Relaxed crystal structures

LiBaP3O9 (R3), relaxed in r2SCAN:
{"group": "R3", "cell": {"a": 10.241, "c": 6.841}, "sites": [["Li", "3a", 0, 0, 0], ["Ba", "3a", 0, 0, 0.5053], ["P", "9b", 0.3222, 0.2246, 0.1999], ["O", "9b", 0.3214, 0.2764, 0.4219], ["O", "9b", 0.4747, 0.2561, 0.1412], ["O", "9b", 0.1887, 0.071, 0.1854]]}

KMgP3O9 (R3), relaxed in r2SCAN:
{"group": "R3", "cell": {"a": 10.185, "c": 7.002}, "sites": [["Mg", "3a", 0, 0, 0], ["K", "3a", 0, 0, 0.5083], ["P", "9b", 0.3231, 0.2302, 0.2011], ["O", "9b", 0.3121, 0.2805, 0.4147], ["O", "9b", 0.4778, 0.2566, 0.1619], ["O", "9b", 0.188, 0.0778, 0.174]]}

KMgBe3F9 (R3), relaxed in r2SCAN:
{"group": "R3", "cell": {"a": 9.846, "c": 7.062}, "sites": [["Mg", "3a", 0, 0, 0], ["K", "3a", 0, 0, 0.508], ["Be", "9b", 0.3192, 0.2359, 0.2105], ["F", "9b", 0.3066, 0.2704, 0.4255], ["F", "9b", 0.4816, 0.2602, 0.1672], ["F", "9b", 0.1839, 0.0725, 0.1678]]}

LiSrBe3F9 (R3), relaxed in r2SCAN:
{"group": "R3", "cell": {"a": 9.641, "c": 6.577}, "sites": [["Li", "3a", 0, 0, 0], ["Sr", "3a", 0, 0, 0.5052], ["Be", "9b", 0.3184, 0.223, 0.2143], ["F", "9b", 0.3186, 0.2619, 0.447], ["F", "9b", 0.479, 0.2547, 0.1347], ["F", "9b", 0.1797, 0.0542, 0.1927]]}

LiBaBe3F9 (R3), relaxed in r2SCAN:
{"group": "R3", "cell": {"a": 9.808, "c": 6.851}, "sites": [["Li", "3a", 0, 0, 0], ["Ba", "3a", 0, 0, 0.504], ["Be", "9b", 0.3195, 0.2284, 0.2093], ["F", "9b", 0.3133, 0.266, 0.4342], ["F", "9b", 0.4798, 0.2587, 0.1473], ["F", "9b", 0.1833, 0.0637, 0.1803]]}

NeBe3AlF9 (R32), relaxed in r2SCAN:
{"group": "R32", "cell": {"a": 9.5, "c": 7.596}, "sites": [["Ne", "3a", 0, 0, 0], ["Be", "9d", 0.5889, 0, 0], ["Al", "3b", 0, 0, 0.5], ["F", "9e", 0.6403, 0, 0.5], ["F", "18f", 0.0875, 0.1797, 0.3637]]}

NaMgBe3F9 (R3), relaxed in r2SCAN:
{"group": "R3", "cell": {"a": 9.726, "c": 6.76}, "sites": [["Mg", "3a", 0, 0, 0], ["Na", "3a", 0, 0, 0.5314], ["Be", "9b", 0.3173, 0.231, 0.2167], ["F", "9b", 0.3118, 0.2615, 0.4427], ["F", "9b", 0.4827, 0.2642, 0.1538], ["F", "9b", 0.1833, 0.0641, 0.1744]]}

MgSiH3F9 (R3), relaxed in r2SCAN:
{"group": "R3", "cell": {"a": 5.032, "c": 19.842}, "sites": [["Mg", "3a", 0, 0, 0], ["Si", "3a", 0, 0, 0.7689], ["F", "9b", 0.3675, 0.279, 0.0534], ["F", "9b", 0.7534, 0.7034, 0.8182], ["F", "9b", 0.6768, 0.6977, 0.9367], ["H", "9b", 0.703, 0.6969, 0.8877]]}

LiH3F3(PF6) (R3), relaxed in r2SCAN:
{"group": "R3", "cell": {"a": 5.091, "c": 20.371}, "sites": [["Li", "3a", 0, 0, 0], ["P", "3a", 0, 0, 0.7727], ["F", "9b", 0.3824, 0.2766, 0.0622], ["F", "9b", 0.7736, 0.7165, 0.8201], ["F", "9b", 0.676, 0.6904, 0.9443], ["H", "9b", 0.7024, 0.6931, 0.8986]]}

YAlH3F9 (R3), relaxed in r2SCAN:
{"group": "R3", "cell": {"a": 5.264, "c": 20.812}, "sites": [["Y", "3a", 0, 0, 0], ["Al", "3a", 0, 0, 0.7723], ["F", "9b", 0.3784, 0.3115, 0.0542], ["F", "9b", 0.7235, 0.7104, 0.8211], ["F", "9b", 0.6814, 0.6856, 0.9299], ["H", "9b", 0.6969, 0.693, 0.8779]]}

RbMgBe3F9 (R3), relaxed in r2SCAN:
{"group": "R3", "cell": {"a": 9.916, "c": 7.285}, "sites": [["Mg", "3a", 0, 0, 0], ["Rb", "3a", 0, 0, 0.5054], ["Be", "9b", 0.3218, 0.2393, 0.2006], ["F", "9b", 0.305, 0.2816, 0.4052], ["F", "9b", 0.4815, 0.2557, 0.173], ["F", "9b", 0.1848, 0.078, 0.1608]]}

LuAl(HF2)3F3 (R3), relaxed in r2SCAN:
{"group": "R3", "cell": {"a": 5.28, "c": 20.5}, "sites": [["Lu", "3a", 0, 0, 0], ["Al", "3a", 0, 0, 0.4401], ["F", "9b", 0.629, 0.7051, 0.0553], ["F", "9b", 0.0396, 0.6403, 0.1567], ["F", "9b", 0.3206, 0.3117, 0.9331], ["H", "9b", 0.0152, 0.6444, 0.2135]]}

KMgBe3F9 (P-6), relaxed in r2SCAN:
{"group": "P-6", "cell": {"a": 6.413, "c": 5.07}, "sites": [["K", "1a", 0, 0, 0], ["Mg", "1c", "1/3", "2/3", 0], ["Be", "3k", 0.4441, 0.0458, 0.5], ["F", "3k", 0.4172, 0.2779, 0.5], ["F", "6l", 0.0944, 0.4197, 0.2486]]}

KMgBe3F9 (R3), relaxed in r2SCAN:
{"group": "R3", "cell": {"a": 6.993, "c": 14.121}, "sites": [["Mg", "3a", 0, 0, 0.197], ["K", "3a", 0, 0, 0.5364], ["Be", "9b", 0.1827, 0.2492, -0.0007], ["F", "9b", 0.2309, 0.0606, 0.965], ["F", "9b", 0.1761, 0.2557, 0.1076], ["F", "9b", 0.3544, 0.4593, 0.9535]]}
